Relaxed structures from a DFT study of these cases:
- Mo(CO)6 adsorbed on a full inhibitor layer of 1,2,4-triazole (bound by triazole + OH* → C2H2N3* + H2O; 3.4 per nm²) on amorphous SiO2 with 4.1 OH per nm²
- the reaction [C2H2N3]* + Mo(CO)6 → [C2H2N3]Mo(CO)5* + CO at a full inhibitor layer of 1,2,4-triazole (bound by triazole + OH* → C2H2N3* + H2O; 3.4 per nm²) on amorphous SiO2 with 4.1 OH per nm²
- the reaction Mo(CO)6 → Mo(CO)5* + CO at a full inhibitor layer of 1,2,4-triazole (bound by triazole + OH* → C2H2N3* + H2O; 3.4 per nm²) on amorphous SiO2 with 4.1 OH per nm²
- Mo(CO)6 adsorbed on a full inhibitor layer of 1,2,4-triazole (bound by triazole + OH* → C2H2N3* + H2O; 3.4 per nm²), less one molecule per cell, on amorphous SiO2 with 4.1 OH per nm²
- the reaction [C2H2N3]* + Mo(CO)6 → [C2H2N3]Mo(CO)5* + CO at a full inhibitor layer of 1,2,4-triazole (bound by triazole + OH* → C2H2N3* + H2O; 3.4 per nm²), less one molecule per cell, on amorphous SiO2 with 4.1 OH per nm²
- the reaction Mo(CO)6 → Mo(CO)5* + CO at a full inhibitor layer of 1,2,4-triazole (bound by triazole + OH* → C2H2N3* + H2O; 3.4 per nm²), less one molecule per cell, on amorphous SiO2 with 4.1 OH per nm²

They can include metastable forms and reference structures, such as a clean host or a free molecule. Learned potentials proposed many of the starting structures, and made any amorphous part.

A slab (C16H17MoN15O61Si29), relaxed in r2SCAN+rVV10 with the first 34 atoms held:
139
Lattice="12.0481 0 0 -0.1842 12.0409 0 0 0 30" pbc="T T F"
H 6.495 8.504 6
H 1.397 2.37 6.221
H 5.891 4.253 6.189
H 11.44 11.547 6.236
O 0.269 11.591 6.618
O 0.771 2.226 6.933
O 8.161 3.645 7.092
H 10.633 4.226 7.212
Si 6.606 3.958 7.436
Si 6.571 8.685 7.449
Si 0.771 0.764 7.654
O 7.192 10.182 7.744
H 2.94 4.14 7.884
Si 9.444 3.98 8.027
O 5.941 2.668 8.148
O 7.549 7.546 8.092
O 5.076 8.57 8.086
O 2.237 0.405 8.21
O 6.488 5.182 8.481
O 9.145 0.083 8.704
O 11.695 0.874 8.784
O 9.067 5.368 8.81
O 3.884 10.753 8.875
O 9.703 2.679 8.951
Si 7.654 6.183 8.968
Si 7.948 10.878 9.001
Si 3.326 0.06 9.346
Si 10.2 1.178 9.301
Si 4.285 9.267 9.312
O 8.806 9.659 9.647
O 2.968 8.441 9.835
O 6.863 11.426 10.101
O 5.329 9.28 10.562
O 2.308 11.819 10.685
Si 3.004 4.306 9.334
O 3.012 5.9 9.483
O 4.473 1.162 9.661
Si 5.355 2.518 9.659
O 4.37 3.743 9.985
O 1.79 3.625 10.168
O 7.306 6.475 10.509
Si 2.86 7.032 10.594
O 6.534 2.641 10.775
O 10.332 1.093 10.906
Si 9.234 9.47 11.192
O 1.42 6.813 11.316
O 10.735 9.979 11.398
O 11.73 3.272 11.571
O 4.142 7.048 11.599
Si 1.299 3.328 11.687
O 9.033 7.969 11.739
Si 7.127 11.474 11.716
O 9.042 3.165 11.761
Si 10.453 2.358 11.926
Si 7.695 7.068 11.948
Si 4.996 8.402 11.936
Si 7.592 2.464 11.985
Si 2.007 0.308 12.13
O 7.896 0.878 12.079
O 8.228 10.371 12.071
O 1.979 1.942 12.214
O 0.31 11.855 12.302
O 6.447 7.958 12.519
O 1.673 4.592 12.671
Si 11.433 10.618 12.711
Si 1.163 6.139 12.772
O 5.955 11.201 12.813
O 4.025 9.259 12.907
O 8.092 5.886 12.957
O 2.751 11.615 13.233
O 0.279 9.386 13.26
O 10.735 1.809 13.418
O 11.683 6.159 13.364
O 7.071 2.857 13.471
O 10.262 11.23 13.667
O 1.902 7.194 13.781
Si 3.36 10.3 13.963
H 8.278 9.134 14.178
Si 1.128 8.54 14.339
Si 10.212 0.631 14.378
Si 5.893 11.395 14.443
Si 8.543 5.614 14.478
O 9.14 4.133 14.622
O 6.132 0.906 14.821
O 8.721 1.054 14.811
Si 7.368 1.948 14.796
N 5.882 5.78 14.889
Si 11.28 6.594 14.895
O 2.279 9.515 14.889
O 9.685 6.669 14.987
O 4.509 10.793 14.969
C 8.121 9.619 15.126
H 9.916 3.989 15.236
N 7.17 10.565 15.308
N 7.128 6.027 15.425
O 0.012 7.936 15.364
H 4.012 6.418 15.57
C 5.082 6.414 15.721
N 0.096 11.825 15.712
N 11.128 0.446 15.848
N 11.914 5.4 16.017
N 11.431 4.117 16.061
N 8.8 9.412 16.233
O 3.107 1.711 16.318
N 7.272 2.804 16.31
H 5.236 3.436 16.485
C 6.964 6.792 16.539
N 7.229 10.986 16.62
N 5.696 7.057 16.75
C 6.219 3.395 16.927
C 0.185 3.519 16.921
C 0.929 5.471 16.858
H 1.483 6.383 17.021
C 0.409 11.534 16.956
N 8.372 2.924 17.125
H 7.798 7.136 17.129
C 8.211 10.266 17.114
C 10.806 0.481 17.166
H 0.064 2.484 17.194
H 1.314 10.998 17.197
N 1.155 4.313 17.435
H 9.904 0.959 17.521
C 3.194 1.653 17.46
N 11.556 11.944 17.891
N 6.573 3.896 18.089
H 8.519 10.36 18.144
C 7.893 3.578 18.162
H 8.515 3.823 19.009
O 6.51 0.877 19.203
C 5.403 1.144 19.286
O 2.561 10.496 19.442
Mo 3.402 1.573 19.495
C 3.718 3.622 19.514
O 3.812 4.755 19.543
C 2.806 11.613 19.47
C 1.417 2.007 19.799
O 0.33 2.289 20.003
C 3.671 1.513 21.532
O 3.832 1.482 22.661

A slab (C16H17MoN15O61Si29), relaxed in r2SCAN+rVV10 with the first 34 atoms held:
139
Lattice="12.0481 0 0 -0.1842 12.0409 0 0 0 30" pbc="T T F"
H 6.495 8.504 6
H 1.397 2.37 6.221
H 5.891 4.253 6.189
H 11.44 11.547 6.236
O 0.269 11.591 6.618
O 0.771 2.226 6.933
O 8.161 3.645 7.092
H 10.633 4.226 7.212
Si 6.606 3.958 7.436
Si 6.571 8.685 7.449
Si 0.771 0.764 7.654
O 7.192 10.182 7.744
H 2.94 4.14 7.884
Si 9.444 3.98 8.027
O 5.941 2.668 8.148
O 7.549 7.546 8.092
O 5.076 8.57 8.086
O 2.237 0.405 8.21
O 6.488 5.182 8.481
O 9.145 0.083 8.704
O 11.695 0.874 8.784
O 9.067 5.368 8.81
O 3.884 10.753 8.875
O 9.703 2.679 8.951
Si 7.654 6.183 8.968
Si 7.948 10.878 9.001
Si 3.326 0.06 9.346
Si 10.2 1.178 9.301
Si 4.285 9.267 9.312
O 8.806 9.659 9.647
O 2.968 8.441 9.835
O 6.863 11.426 10.101
O 5.329 9.28 10.562
O 2.308 11.819 10.685
Si 3.01 4.302 9.33
O 3.01 5.896 9.474
O 4.472 1.163 9.662
Si 5.355 2.518 9.657
O 4.376 3.746 9.987
O 1.799 3.599 10.149
O 7.299 6.466 10.508
Si 2.859 7.027 10.587
O 6.545 2.639 10.761
O 10.33 1.1 10.908
Si 9.229 9.47 11.2
O 1.418 6.794 11.303
O 10.72 9.984 11.456
O 11.739 3.276 11.561
O 4.145 7.04 11.587
Si 1.31 3.314 11.668
O 9.025 7.964 11.728
Si 7.125 11.476 11.715
O 9.044 3.174 11.772
Si 10.458 2.367 11.923
Si 7.684 7.07 11.942
Si 4.99 8.399 11.931
Si 7.592 2.469 11.976
Si 1.999 0.288 12.136
O 7.891 0.882 12.087
O 8.226 10.376 12.076
O 1.969 1.925 12.216
O 0.309 11.828 12.326
O 6.447 7.976 12.505
O 1.713 4.575 12.645
Si 1.188 6.122 12.766
Si 11.41 10.619 12.778
O 5.946 11.198 12.802
O 4.012 9.245 12.9
O 8.052 5.89 12.966
O 2.745 11.595 13.241
O 10.739 1.839 13.419
O 11.726 6.077 13.386
O 0.22 9.381 13.363
O 7.043 2.871 13.45
O 1.918 7.202 13.748
O 10.269 11.278 13.745
Si 3.347 10.273 13.969
H 8.154 9.067 14.161
Si 10.212 0.697 14.423
Si 1.117 8.497 14.38
Si 5.885 11.384 14.431
Si 8.503 5.729 14.503
O 6.1 0.901 14.802
O 8.71 1.147 14.828
Si 7.313 1.961 14.774
H 0.702 3.756 14.809
O 9.069 4.244 14.751
N 5.869 6.116 14.891
Si 11.256 6.525 14.896
O 9.674 6.795 14.88
O 2.274 9.488 14.903
O 4.513 10.762 14.959
C 8.081 9.598 15.095
N 7.195 10.604 15.288
O 0.05 7.822 15.403
N 7.12 6.199 15.468
H 4.059 6.892 15.568
H 9.079 3.959 15.705
C 5.114 6.766 15.747
N 0.339 0.121 15.82
C 0.28 4.038 15.761
N 11.111 0.629 15.902
N 11.633 5.186 15.949
N 8.815 9.398 16.165
N 7.105 2.83 16.283
C 7.002 6.891 16.634
N 7.356 11.073 16.577
H 5.001 2.749 16.663
O 2.323 5.91 16.838
N 5.759 7.26 16.842
N 0.363 3.35 16.875
C 5.978 3.06 17.001
N 8.166 3.322 17.004
C 8.329 10.318 17.04
C 0.687 0.02 17.086
C 10.794 0.776 17.212
N 11.239 5.245 17.263
H 7.852 7.11 17.262
H 1.48 11.702 17.372
H 9.838 1.164 17.532
C 2.23 6.628 17.726
C 11.731 4.125 17.76
O 3.683 10.206 17.816
N 11.786 0.4 17.983
H 8.71 10.434 18.043
N 6.248 3.678 18.13
C 7.594 3.818 18.086
O 11.325 9.012 18.322
C 3.117 9.361 18.335
C 0.289 8.611 18.664
H 11.595 3.855 18.797
H 8.174 4.294 18.861
Mo 2.095 7.876 19.327
C 3.902 7.139 19.99
C 1.075 6.408 20.33
O 4.905 6.738 20.353
O 0.495 5.586 20.872
C 1.979 9.096 20.985
O 1.916 9.764 21.907

A slab (C16H17MoN15O61Si29), relaxed in r2SCAN+rVV10 with the first 34 atoms held:
139
Lattice="12.0481 0 0 -0.1842 12.0409 0 0 0 30" pbc="T T F"
H 6.495 8.504 6
H 1.397 2.37 6.221
H 5.891 4.253 6.189
H 11.44 11.547 6.236
O 0.269 11.591 6.618
O 0.771 2.226 6.933
O 8.161 3.645 7.092
H 10.633 4.226 7.212
Si 6.606 3.958 7.436
Si 6.571 8.685 7.449
Si 0.771 0.764 7.654
O 7.192 10.182 7.744
H 2.94 4.14 7.884
Si 9.444 3.98 8.027
O 5.941 2.668 8.148
O 7.549 7.546 8.092
O 5.076 8.57 8.086
O 2.237 0.405 8.21
O 6.488 5.182 8.481
O 9.145 0.083 8.704
O 11.695 0.874 8.784
O 9.067 5.368 8.81
O 3.884 10.753 8.875
O 9.703 2.679 8.951
Si 7.654 6.183 8.968
Si 7.948 10.878 9.001
Si 3.326 0.06 9.346
Si 10.2 1.178 9.301
Si 4.285 9.267 9.312
O 8.806 9.659 9.647
O 2.968 8.441 9.835
O 6.863 11.426 10.101
O 5.329 9.28 10.562
O 2.308 11.819 10.685
Si 3.007 4.304 9.332
O 3.032 5.899 9.465
O 4.473 1.16 9.66
Si 5.354 2.516 9.656
O 4.369 3.738 9.987
O 1.791 3.632 10.171
O 7.318 6.46 10.517
Si 2.871 7.026 10.578
O 6.537 2.635 10.763
O 10.326 1.087 10.905
Si 9.229 9.471 11.197
O 1.422 6.807 11.276
O 10.723 9.992 11.427
O 11.722 3.268 11.56
O 4.146 7.041 11.59
Si 1.289 3.332 11.685
O 9.029 7.969 11.741
Si 7.122 11.474 11.715
O 9.035 3.164 11.756
Si 10.445 2.356 11.92
Si 4.996 8.398 11.932
Si 7.583 2.466 11.98
Si 7.698 7.06 11.958
Si 2.001 0.304 12.131
O 7.887 0.88 12.09
O 8.223 10.373 12.074
O 1.966 1.941 12.217
O 0.307 11.849 12.328
O 6.445 7.952 12.515
O 1.649 4.602 12.667
Si 1.152 6.156 12.735
Si 11.411 10.627 12.748
O 5.944 11.191 12.8
O 4.019 9.251 12.899
O 8.094 5.897 12.99
O 2.748 11.613 13.237
O 11.661 6.219 13.291
O 0.236 9.392 13.314
O 10.724 1.81 13.411
O 7.041 2.88 13.451
O 1.895 7.208 13.745
O 10.251 11.25 13.713
Si 3.36 10.292 13.959
H 8.119 9.028 14.168
Si 10.187 0.66 14.4
Si 1.121 8.533 14.352
Si 5.894 11.397 14.429
Si 8.561 5.569 14.498
O 9.123 4.07 14.618
O 6.122 0.911 14.785
O 8.706 1.123 14.827
Si 7.333 1.984 14.788
Si 11.315 6.554 14.863
O 2.277 9.51 14.886
H 10.032 3.909 14.986
N 5.908 5.862 14.987
O 9.729 6.583 15.025
O 4.518 10.778 14.958
C 8.058 9.566 15.098
N 7.193 10.592 15.284
O 0.039 7.88 15.388
N 11.746 3.96 15.476
N 7.185 5.982 15.491
H 0.85 2.214 15.73
C 0.768 3.283 15.849
N 0.016 5.26 15.792
H 4.114 6.575 15.785
N 0.038 11.849 15.827
N 11.104 0.543 15.874
C 5.185 6.494 15.888
N 8.789 9.358 16.17
N 7.115 2.848 16.282
H 5.009 3.25 16.32
C 1.264 5.257 16.327
N 1.758 4.041 16.381
N 7.363 11.065 16.569
H 1.75 6.157 16.669
C 7.115 6.685 16.655
C 5.955 3.281 16.839
N 5.879 7.025 16.931
C 8.32 10.296 17.039
C 0.443 11.873 17.08
C 10.904 0.952 17.152
N 8.125 3.016 17.2
H 7.992 6.94 17.229
O 3.358 1.401 17.402
H 10.053 1.56 17.433
H 1.349 11.375 17.388
N 11.873 0.523 17.934
H 8.697 10.414 18.043
N 6.155 3.728 18.058
C 7.493 3.541 18.229
C 3.077 1.973 18.352
O 3.434 5.718 18.668
O 11.718 3.619 18.977
H 8.012 3.791 19.141
C 3.182 4.732 19.184
C 0.711 3.354 19.374
Mo 2.597 2.974 20.071
C 4.521 2.669 20.744
C 1.939 1.204 20.886
O 5.588 2.514 21.117
O 1.563 0.219 21.322
C 2.154 3.966 21.816
O 1.911 4.517 22.786

A slab (C10H17N15O55Si29), relaxed in r2SCAN+rVV10 with the first 34 atoms held:
126
Lattice="12.0481 0 0 -0.1842 12.0409 0 0 0 27.5" pbc="T T F"
H 6.495 8.504 6
H 1.397 2.37 6.221
H 5.891 4.253 6.189
H 11.44 11.547 6.235
O 0.269 11.591 6.618
O 0.771 2.226 6.933
O 8.161 3.645 7.092
H 10.633 4.226 7.212
Si 6.606 3.958 7.436
Si 6.571 8.685 7.449
Si 0.771 0.764 7.654
O 7.192 10.182 7.743
H 2.94 4.14 7.884
Si 9.444 3.98 8.027
O 5.941 2.668 8.148
O 7.549 7.546 8.092
O 5.076 8.57 8.086
O 2.237 0.405 8.21
O 6.488 5.182 8.481
O 9.145 0.083 8.704
O 11.695 0.874 8.784
O 9.067 5.368 8.81
O 3.884 10.753 8.875
O 9.703 2.679 8.951
Si 7.654 6.183 8.968
Si 7.948 10.878 9
Si 3.326 0.06 9.347
Si 10.2 1.178 9.301
Si 4.285 9.267 9.312
O 8.806 9.659 9.647
O 2.968 8.441 9.835
O 6.863 11.426 10.101
O 5.329 9.28 10.562
O 2.308 11.819 10.685
Si 3.009 4.302 9.328
O 3.011 5.896 9.47
O 4.473 1.162 9.662
Si 5.354 2.519 9.656
O 4.372 3.744 9.988
O 1.795 3.603 10.145
O 7.303 6.467 10.512
Si 2.856 7.027 10.582
O 6.542 2.643 10.76
O 10.327 1.1 10.907
Si 9.224 9.47 11.202
O 1.41 6.799 11.29
O 10.714 9.987 11.455
O 11.733 3.282 11.551
O 4.138 7.039 11.587
Si 1.303 3.318 11.664
O 9.013 7.967 11.742
Si 7.122 11.477 11.714
O 9.039 3.177 11.77
Si 10.454 2.373 11.918
Si 4.98 8.4 11.93
Si 7.588 2.472 11.977
Si 7.674 7.069 11.952
Si 2 0.294 12.134
O 7.882 0.884 12.086
O 8.225 10.38 12.08
O 1.965 1.93 12.212
O 0.311 11.829 12.326
O 6.428 7.964 12.521
O 1.708 4.582 12.637
Si 1.179 6.129 12.752
Si 11.412 10.619 12.774
O 5.941 11.187 12.795
O 4 9.252 12.891
O 8.024 5.895 12.99
O 2.748 11.607 13.242
O 10.739 1.844 13.411
O 11.718 6.087 13.37
O 0.219 9.377 13.35
O 7.041 2.876 13.45
O 1.913 7.198 13.742
O 10.284 11.279 13.755
Si 3.34 10.277 13.964
H 8.229 9.102 14.204
Si 10.212 0.704 14.415
Si 1.115 8.497 14.373
Si 5.879 11.379 14.422
Si 8.497 5.718 14.52
O 6.088 0.899 14.776
O 8.702 1.135 14.807
Si 7.306 1.956 14.767
O 9.058 4.229 14.76
H 1.135 4.029 14.937
Si 11.258 6.52 14.888
O 9.675 6.783 14.889
O 2.264 9.496 14.893
O 4.51 10.755 14.959
C 8.112 9.637 15.131
N 5.872 5.831 15.174
N 7.186 10.612 15.295
O 0.045 7.821 15.392
N 7.156 6.166 15.545
H 9.051 3.958 15.722
C 0.536 4.185 15.821
N 0.309 0.139 15.888
N 11.089 0.673 15.908
N 11.668 5.181 15.931
H 4.077 6.257 16.162
C 5.153 6.344 16.151
N 8.824 9.47 16.222
N 7.097 2.76 16.307
N 7.298 11.095 16.585
C 7.099 6.846 16.721
H 5.043 2.418 16.793
N 0.574 3.456 16.912
N 8.138 3.324 17.002
C 5.997 2.819 17.099
N 5.858 6.981 17.127
C 8.284 10.378 17.078
C 0.62 0.095 17.167
C 10.737 0.89 17.2
N 11.079 5.09 17.168
H 7.983 7.226 17.207
H 9.779 1.307 17.472
H 1.393 11.768 17.503
C 11.686 4.047 17.701
N 11.701 0.539 18.016
C 7.582 3.693 18.14
H 8.63 10.515 18.091
N 6.264 3.401 18.246
H 11.446 3.692 18.691
H 8.151 4.192 18.909

A slab (C16H17MoN15O61Si29), relaxed in r2SCAN+rVV10 with the first 34 atoms held:
139
Lattice="12.0481 0 0 -0.1842 12.0409 0 0 0 30" pbc="T T F"
H 6.495 8.504 6
H 1.397 2.37 6.221
H 5.891 4.253 6.189
H 11.44 11.547 6.235
O 0.269 11.591 6.618
O 0.771 2.226 6.933
O 8.161 3.645 7.092
H 10.633 4.226 7.212
Si 6.606 3.958 7.436
Si 6.571 8.685 7.449
Si 0.771 0.764 7.654
O 7.192 10.182 7.744
H 2.94 4.14 7.884
Si 9.444 3.98 8.027
O 5.941 2.668 8.148
O 7.549 7.546 8.092
O 5.076 8.57 8.086
O 2.237 0.405 8.21
O 6.488 5.182 8.481
O 9.145 0.083 8.704
O 11.695 0.874 8.784
O 9.067 5.368 8.81
O 3.884 10.753 8.875
O 9.703 2.679 8.951
Si 7.654 6.183 8.968
Si 7.948 10.878 9.001
Si 3.326 0.06 9.346
Si 10.2 1.178 9.301
Si 4.285 9.267 9.312
O 8.806 9.659 9.647
O 2.968 8.441 9.835
O 6.863 11.426 10.101
O 5.329 9.28 10.562
O 2.308 11.819 10.685
Si 2.998 4.295 9.33
O 2.987 5.888 9.48
O 4.471 1.163 9.657
Si 5.351 2.519 9.658
O 4.366 3.745 9.985
O 1.784 3.587 10.14
O 7.315 6.453 10.519
Si 2.856 7.03 10.582
O 6.524 2.634 10.778
O 10.327 1.096 10.905
Si 9.222 9.468 11.2
O 1.404 6.839 11.291
O 11.708 3.29 11.545
O 10.714 9.976 11.46
O 4.14 7.032 11.582
Si 1.276 3.315 11.656
O 9.023 7.964 11.733
Si 7.119 11.473 11.716
O 9.02 3.177 11.752
Si 10.433 2.373 11.911
Si 4.991 8.39 11.927
Si 7.58 2.46 11.988
Si 7.693 7.058 11.959
Si 1.991 0.287 12.135
O 7.894 0.875 12.085
O 8.217 10.369 12.081
O 1.927 1.924 12.209
O 0.321 11.775 12.334
O 6.437 7.945 12.516
O 1.673 4.599 12.611
Si 1.158 6.147 12.734
Si 11.398 10.593 12.792
O 5.935 11.198 12.795
O 4.007 9.24 12.887
O 8.098 5.909 13.003
O 2.764 11.613 13.226
O 10.707 1.832 13.397
O 11.695 6.163 13.352
O 0.139 9.321 13.412
O 7.058 2.846 13.473
O 1.904 7.18 13.76
O 10.27 11.261 13.764
Si 3.347 10.281 13.945
H 8.363 9.154 14.221
Si 10.219 0.692 14.418
Si 1.112 8.48 14.39
Si 5.877 11.369 14.428
Si 8.527 5.672 14.539
O 9.116 4.186 14.713
O 6.104 0.883 14.808
Si 7.326 1.932 14.798
O 8.714 1.089 14.853
Si 11.287 6.461 14.914
O 2.251 9.504 14.856
H 1.636 4.425 14.964
N 5.882 5.771 14.969
O 9.708 6.709 15.007
O 4.498 10.757 14.953
C 8.115 9.606 15.166
N 7.149 10.547 15.292
N 7.122 6.069 15.499
O 0.087 7.774 15.477
N 0.482 0.339 15.624
H 9.18 3.893 15.666
H 3.99 6.24 15.731
N 11.215 0.702 15.835
C 0.922 4.348 15.769
N 11.819 5.076 15.828
C 5.062 6.302 15.85
N 7.169 2.782 16.316
N 8.688 9.361 16.323
N 7.084 10.92 16.621
C 6.935 6.754 16.66
C 0.996 0.422 16.835
H 5.082 2.766 16.805
N 1.029 3.549 16.8
N 5.656 6.922 16.904
H 2.039 0.218 17.021
N 8.28 3.241 16.984
N 11.155 4.721 16.976
C 6.085 3.044 17.091
C 11.048 0.949 17.156
C 8.013 10.18 17.179
H 7.756 7.107 17.266
C 11.95 3.82 17.513
H 10.095 1.243 17.57
N 0.125 0.784 17.81
C 2.089 9.384 17.752
O 2.982 10.1 17.773
C 1.826 6.562 18.046
Mo 0.498 8.125 17.991
C 7.778 3.753 18.092
N 6.432 3.649 18.204
O 2.625 5.763 18.227
H 8.211 10.226 18.237
C 11.282 9.677 18.345
H 11.719 3.336 18.448
C 10.876 7.068 18.533
H 8.408 4.221 18.833
O 10.556 10.455 18.769
O 9.911 6.642 18.981
C 5.546 8.297 19.617
O 4.451 8.122 19.816
C 0.884 8.263 19.887
O 1.114 8.344 21.011

A slab (C15H17MoN15O60Si29), relaxed in r2SCAN+rVV10 with the first 34 atoms held:
137
Lattice="12.0481 0 0 -0.1842 12.0409 0 0 0 30" pbc="T T F"
H 6.495 8.504 6
H 1.397 2.37 6.221
H 5.891 4.253 6.189
H 11.44 11.547 6.235
O 0.269 11.591 6.618
O 0.771 2.226 6.933
O 8.161 3.645 7.092
H 10.633 4.226 7.212
Si 6.606 3.958 7.436
Si 6.571 8.685 7.449
Si 0.771 0.764 7.654
O 7.192 10.182 7.744
H 2.94 4.14 7.884
Si 9.444 3.98 8.027
O 5.941 2.668 8.148
O 7.549 7.546 8.092
O 5.076 8.57 8.086
O 2.237 0.405 8.21
O 6.488 5.182 8.481
O 9.145 0.083 8.704
O 11.695 0.874 8.784
O 9.067 5.368 8.81
O 3.884 10.753 8.875
O 9.703 2.679 8.951
Si 7.654 6.183 8.968
Si 7.948 10.878 9.001
Si 3.326 0.06 9.346
Si 10.2 1.178 9.301
Si 4.285 9.267 9.312
O 8.806 9.659 9.647
O 2.968 8.441 9.835
O 6.863 11.426 10.101
O 5.329 9.28 10.562
O 2.308 11.819 10.685
Si 2.998 4.294 9.329
O 2.988 5.888 9.478
O 4.471 1.163 9.658
Si 5.351 2.519 9.657
O 4.366 3.745 9.985
O 1.784 3.585 10.138
O 7.315 6.451 10.52
Si 2.857 7.029 10.58
O 6.525 2.635 10.776
O 10.327 1.097 10.905
Si 9.222 9.466 11.201
O 1.405 6.838 11.289
O 11.708 3.291 11.545
O 10.715 9.971 11.462
O 4.141 7.032 11.58
Si 1.277 3.314 11.655
O 9.019 7.962 11.735
Si 7.119 11.472 11.715
O 9.021 3.177 11.755
Si 10.434 2.373 11.912
Si 4.988 8.391 11.927
Si 7.579 2.461 11.987
Si 7.687 7.059 11.961
Si 1.99 0.285 12.135
O 7.889 0.876 12.087
O 8.218 10.37 12.08
O 1.925 1.922 12.209
O 0.321 11.77 12.335
O 6.434 7.951 12.516
O 1.679 4.598 12.608
Si 1.164 6.146 12.733
Si 11.396 10.591 12.794
O 5.933 11.192 12.791
O 4 9.24 12.884
O 8.078 5.913 13.016
O 2.763 11.613 13.229
O 10.711 1.833 13.398
O 11.701 6.156 13.351
O 0.134 9.319 13.419
O 7.054 2.853 13.47
O 1.907 7.182 13.757
O 10.265 11.262 13.759
Si 3.345 10.279 13.946
H 8.345 9.137 14.232
Si 10.215 0.692 14.415
Si 1.112 8.477 14.392
Si 5.875 11.369 14.422
Si 8.521 5.684 14.549
O 9.097 4.193 14.728
O 6.098 0.884 14.793
O 8.71 1.095 14.845
Si 7.32 1.934 14.793
H 1.595 4.363 14.933
Si 11.29 6.455 14.91
O 2.25 9.503 14.859
O 9.714 6.715 14.998
O 4.5 10.752 14.951
N 5.878 5.865 15.057
C 8.116 9.614 15.169
N 7.155 10.561 15.288
N 7.149 6.107 15.539
O 0.093 7.764 15.48
N 0.468 0.316 15.634
H 9.148 3.9 15.683
C 0.889 4.304 15.747
N 11.204 0.691 15.837
N 11.808 5.063 15.822
H 4.038 6.365 15.92
C 5.115 6.391 15.993
N 7.153 2.768 16.318
N 8.71 9.398 16.321
N 7.116 10.968 16.608
C 7.034 6.759 16.73
C 0.974 0.388 16.85
H 5.075 2.659 16.83
N 0.987 3.501 16.775
H 2.014 0.173 17.043
N 8.255 3.246 16.988
N 11.148 4.725 16.977
N 5.775 6.958 17.039
C 6.07 2.966 17.113
C 11.029 0.932 17.158
C 8.054 10.241 17.167
H 7.894 7.067 17.305
C 11.925 3.801 17.503
H 10.075 1.233 17.567
N 0.099 0.753 17.82
C 2.095 9.346 17.766
O 2.996 10.052 17.792
C 1.788 6.515 18.042
Mo 0.49 8.101 17.999
C 7.748 3.707 18.116
N 6.408 3.552 18.239
O 2.569 5.699 18.225
H 8.274 10.318 18.219
H 11.693 3.323 18.441
C 11.284 9.657 18.375
C 10.871 7.048 18.55
O 10.568 10.43 18.825
H 8.371 4.175 18.864
O 9.914 6.617 19.012
C 0.881 8.227 19.894
O 1.107 8.295 21.02
